Relaxed surfaces of LiTe8Ni16Si24 (P3m1)

Miller indices refer to the conventional cell with roughly a = 7.7 Å, c = 15.3 Å. A slab's termination, or an adsorbate's site, needn't be the most stable one. Unless it was free, the lattice is the bulk crystal's, which may come from another functional.

A (0001) slab (1 Li, 16 Ni, 24 Si and 8 Te atoms), relaxed in RPBE with the first 25 atoms held:
49
Lattice="7.6585 0 0 -3.8293 6.6325 0 0 0 26.667" pbc="T T F"
Te 1.941 1.121 5.926
Te 5.718 1.121 5.926
Te 0 4.422 5.892
Te 3.829 4.391 5.926
Ni 0 0 7.26
Ni -1.914 3.317 7.364
Ni 1.914 3.317 7.364
Ni 0 6.631 7.364
Si 0 2.112 8.112
Si -2 5.576 8.112
Si 2 5.576 8.112
Si 3.829 2.211 8.169
Li 0 4.422 8.763
Si 0 0 9.663
Si 3.829 0.074 9.714
Si 1.978 3.279 9.714
Si 5.68 3.279 9.714
Ni 0 2.211 10.524
Ni -1.914 5.527 10.524
Ni 1.914 5.527 10.524
Ni 3.829 2.211 10.608
Si 1.902 1.098 11.363
Si 5.756 1.098 11.363
Si 0 4.422 11.384
Si 3.829 4.436 11.363
Si 0 2.207 12.916
Si -1.918 5.529 12.916
Si 1.918 5.529 12.916
Si 3.829 2.211 12.957
Ni 1.91 1.103 13.732
Ni 5.749 1.103 13.732
Ni 0 4.422 13.732
Ni 3.829 4.427 13.732
Si 0 0 14.59
Si 3.829 0.001 14.581
Si 1.916 3.316 14.581
Si 5.743 3.316 14.581
Si 1.913 1.104 16.102
Si 5.746 1.104 16.102
Si 0 4.422 16.101
Si 3.829 4.424 16.102
Ni 0 0 16.914
Ni 3.829 0.001 16.904
Ni 1.916 3.316 16.904
Ni 5.743 3.316 16.904
Te 0 2.212 18.289
Te 3.829 2.211 18.291
Te -1.913 5.526 18.289
Te 1.913 5.526 18.289

A (0001) slab with H added as an adsorbate (1 H, 1 Li, 16 Ni, 24 Si and 8 Te atoms), relaxed in RPBE with the first 24 atoms held:
50
Lattice="7.6585 0 0 -3.8293 6.6325 0 0 0 26.667" pbc="T T F"
Te 0 2.211 5.887
Te 3.829 2.211 5.885
Te -1.914 5.527 5.887
Te 1.914 5.527 5.887
Ni 0 0 7.26
Ni 3.829 0 7.269
Ni -1.915 3.316 7.269
Ni 1.915 3.316 7.269
Si 1.913 1.104 8.073
Si 5.746 1.104 8.073
Si 0 4.422 8.075
Si 3.829 4.424 8.073
Si 0 0 9.581
Si 3.829 0.001 9.59
Si 1.915 3.316 9.59
Si 5.743 3.316 9.59
Ni 1.91 1.103 10.446
Ni 5.748 1.103 10.446
Ni 0 4.422 10.449
Ni 3.829 4.427 10.446
Si 3.829 2.211 11.218
Si 0 2.206 11.259
Si -1.919 5.529 11.259
Si 1.919 5.529 11.259
Si 1.907 1.107 12.822
Si 5.779 1.085 12.796
Si -0.011 4.428 12.816
Si 3.824 4.427 12.822
Ni 3.875 2.184 13.552
Ni -0.007 2.21 13.66
Ni -1.941 5.542 13.651
Ni 1.912 5.534 13.66
Si 1.995 3.27 14.378
Si 7.639 0.011 14.544
Si 3.823 0.051 14.486
Si 5.696 3.296 14.486
Li 0.005 4.419 15.475
Si 3.893 2.174 15.981
Si 0.019 2.14 16.094
Si 1.985 5.546 16.094
Si -2.02 5.588 16.077
Ni 1.993 3.271 16.651
Ni 7.627 0.018 16.934
Ni -1.909 3.36 16.881
Ni -0.035 6.606 16.881
Te 5.687 1.138 18.236
Te 1.877 1.236 18.221
Te 3.697 4.389 18.221
Te -0.202 4.538 18.639
H -1.438 5.252 19.605

A (0001) slab with H added as an adsorbate (1 H, 1 Li, 16 Ni, 24 Si and 8 Te atoms), relaxed in RPBE with the first 25 atoms held:
50
Lattice="7.6585 0 0 -3.8293 6.6325 0 0 0 26.667" pbc="T T F"
Te 1.941 1.121 5.926
Te 5.718 1.121 5.926
Te 0 4.422 5.892
Te 3.829 4.391 5.926
Ni 0 0 7.26
Ni -1.914 3.317 7.364
Ni 1.914 3.317 7.364
Ni 0 6.631 7.364
Si 0 2.112 8.112
Si -2 5.576 8.112
Si 2 5.576 8.112
Si 3.829 2.211 8.169
Li 0 4.422 8.763
Si 0 0 9.663
Si 3.829 0.074 9.714
Si 1.978 3.279 9.714
Si 5.68 3.279 9.714
Ni 0 2.211 10.524
Ni -1.914 5.527 10.524
Ni 1.914 5.527 10.524
Ni 3.829 2.211 10.608
Si 1.902 1.098 11.363
Si 5.756 1.098 11.363
Si 0 4.422 11.384
Si 3.829 4.436 11.363
Si -0.02 2.197 12.933
Si -1.905 5.539 12.899
Si 1.919 5.519 12.929
Si 3.82 2.219 12.968
Ni 1.899 1.095 13.729
Ni 5.719 1.087 13.735
Ni -0.016 4.419 13.728
Ni 3.872 4.453 13.74
Si 1.928 3.326 14.498
Si 7.641 0.024 14.63
Si 5.752 3.292 14.621
Si -0.033 6.617 14.603
Si 1.858 1.135 16.116
Si 5.687 1.074 16.121
Si -0.002 4.365 16.114
Si 3.884 4.46 16.108
Ni 1.968 3.349 16.754
Ni -0.073 6.595 16.909
Ni 7.598 0.031 16.987
Ni 5.736 3.254 16.977
Te 3.68 2.197 18.253
Te 1.823 5.409 18.25
Te -1.973 5.496 18.279
Te -0.237 2.08 18.675
H 6.212 1.379 19.697

A (0001) slab with H added as an adsorbate (1 H, 1 Li, 16 Ni, 24 Si and 8 Te atoms), relaxed in RPBE with the first 24 atoms held:
50
Lattice="7.6585 0 0 -3.8293 6.6325 0 0 0 26.667" pbc="T T F"
Te 0 2.211 5.887
Te 3.829 2.211 5.885
Te -1.914 5.527 5.887
Te 1.914 5.527 5.887
Ni 0 0 7.26
Ni 3.829 0 7.269
Ni -1.915 3.316 7.269
Ni 1.915 3.316 7.269
Si 1.913 1.104 8.073
Si 5.746 1.104 8.073
Si 0 4.422 8.075
Si 3.829 4.424 8.073
Si 0 0 9.581
Si 3.829 0.001 9.59
Si 1.915 3.316 9.59
Si 5.743 3.316 9.59
Ni 1.91 1.103 10.446
Ni 5.748 1.103 10.446
Ni 0 4.422 10.449
Ni 3.829 4.427 10.446
Si 3.829 2.211 11.218
Si 0 2.206 11.259
Si -1.919 5.529 11.259
Si 1.919 5.529 11.259
Si 1.88 1.085 12.796
Si 5.751 1.11 12.821
Si 0.009 4.427 12.823
Si 3.837 4.426 12.821
Ni 3.785 2.185 13.55
Ni 1.946 5.545 13.643
Ni 0.006 2.212 13.663
Ni -1.911 5.531 13.663
Si 5.664 3.27 14.417
Si 0.027 0.016 14.545
Si 3.836 0.052 14.485
Si 1.963 3.296 14.485
Li -0.001 4.421 15.52
Si 3.787 2.186 15.985
Si -0.006 2.137 16.095
Si -1.981 5.559 16.095
Si 2.021 5.589 16.052
Ni 5.682 3.281 16.725
Ni 0.021 0.012 16.936
Ni 1.926 3.353 16.869
Ni 0.038 6.624 16.869
H -1.04 3.821 18.1
Te 1.956 1.13 18.246
Te 5.762 1.175 18.251
Te 3.899 4.403 18.251
Te 0.454 4.684 18.708

A (0001) slab (1 Li, 16 Ni, 24 Si and 8 Te atoms), relaxed in RPBE with the first 24 atoms held:
49
Lattice="7.6585 0 0 -3.8293 6.6325 0 0 0 26.667" pbc="T T F"
Te 0 2.211 5.887
Te 3.829 2.211 5.885
Te -1.914 5.527 5.887
Te 1.914 5.527 5.887
Ni 0 0 7.26
Ni 3.829 0 7.269
Ni -1.915 3.316 7.269
Ni 1.915 3.316 7.269
Si 1.913 1.104 8.073
Si 5.746 1.104 8.073
Si 0 4.422 8.075
Si 3.829 4.424 8.073
Si 0 0 9.581
Si 3.829 0.001 9.59
Si 1.915 3.316 9.59
Si 5.743 3.316 9.59
Ni 1.91 1.103 10.446
Ni 5.748 1.103 10.446
Ni 0 4.422 10.449
Ni 3.829 4.427 10.446
Si 3.829 2.211 11.218
Si 0 2.206 11.259
Si -1.919 5.529 11.259
Si 1.919 5.529 11.259
Si 1.896 1.103 12.818
Si 5.751 1.101 12.818
Si -0.008 4.426 12.795
Si 3.822 4.439 12.818
Ni 3.824 2.214 13.567
Ni -0.007 2.216 13.655
Ni -1.924 5.532 13.656
Ni 1.906 5.531 13.655
Si 7.65 0.005 14.508
Si 3.82 0.077 14.455
Si 1.969 3.285 14.452
Si 5.672 3.286 14.455
Li -0.013 4.429 15.409
Si 3.813 2.22 16.008
Si -0.016 2.12 16.066
Si -2.012 5.583 16.075
Si 1.985 5.586 16.066
Ni 3.813 0.01 16.809
Ni 1.895 3.328 16.807
Ni 5.727 3.325 16.809
Ni 7.643 0.009 16.915
Te 1.922 1.132 18.243
Te 5.703 1.129 18.248
Te 3.81 4.402 18.243
Te -0.022 4.434 18.28
